Crystal record: Ba2CdAsP (Ima2)

Ba2CdAsP was derived from Ba2MgAs2 (Ibam; itself a constructed crystal) by replacing Mg by Cd, then replacing 50% of the As by P in an ordered pattern.

Method
Structure relaxed by HSE06 in the program VASP. Also run on that structure: GLLB-SC (GPAW). Relaxed separately: r2SCAN (VASP) and the machine-learned potential PET-OMat-S.

Computing times, on virtual CPUs of a shared AMD EPYC server
Method | k-points | One run
HSE06 (VASP) | 2×2×2 | not given
r2SCAN (VASP) | 5×5×5 | not given
GLLB-SC (GPAW) | 5×5×5 | 17 min on 2 CPUs
MS-B86bl (VASP) | 5×5×5 | not given
PET-OMat-S | n/a | under 1 s on 1 CPU
One run is the wall time to compute the 10-atom cell from scratch, at fixed geometry with those k-points, plus any analysis of its bands, orbitals and charges, which differs between methods. Semilocal runs correct the energies, forces and stresses of HSE06 (VASP) for a coarse k-mesh, and a single run's time leaves them out.

The formation energy's elemental references include orthorhombic P. The HSE06 k-mesh is coarse, which can put its gap about 0.1 eV off.

Structure
{"space_group": "Ima2 (No. 46)", "abc_angstrom": [6.637, 7.181, 13.302], "angles": [90, 90, 90], "sites": [["Cd", "4a", 0, 0, 0.2441], ["P", "4b", 0.75, 0.2192, 0.1392], ["As", "4b", 0.25, 0.2184, 0.3624], ["Ba", "4b", 0.25, 0.6865, 0.3923], ["Ba", "4b", 0.25, 0.328, 0.1119]]}

Properties
Property | Method and value
Band gap (eV) | HSE06 gives 1.37, r2SCAN gives 1.06, GLLB-SC gives 1.85
Formation energy (eV/atom) | HSE06 gives −1.005, r2SCAN gives −1.075, PET-OMat-S gives −0.854
Volume per atom (Å³) | HSE06 gives 31.70, r2SCAN gives 31.86, PET-OMat-S gives 32.52
Bulk modulus (GPa) | PET-OMat-S gives 37
Harmonic-mean electron mass (m_e) | r2SCAN gives 0.502

In HSE06 the gap is indirect; the conduction edge is mainly Ba d.

Stability
At 0 K, PET-OMat-S finds no imaginary vibration in a supercell of 80 atoms.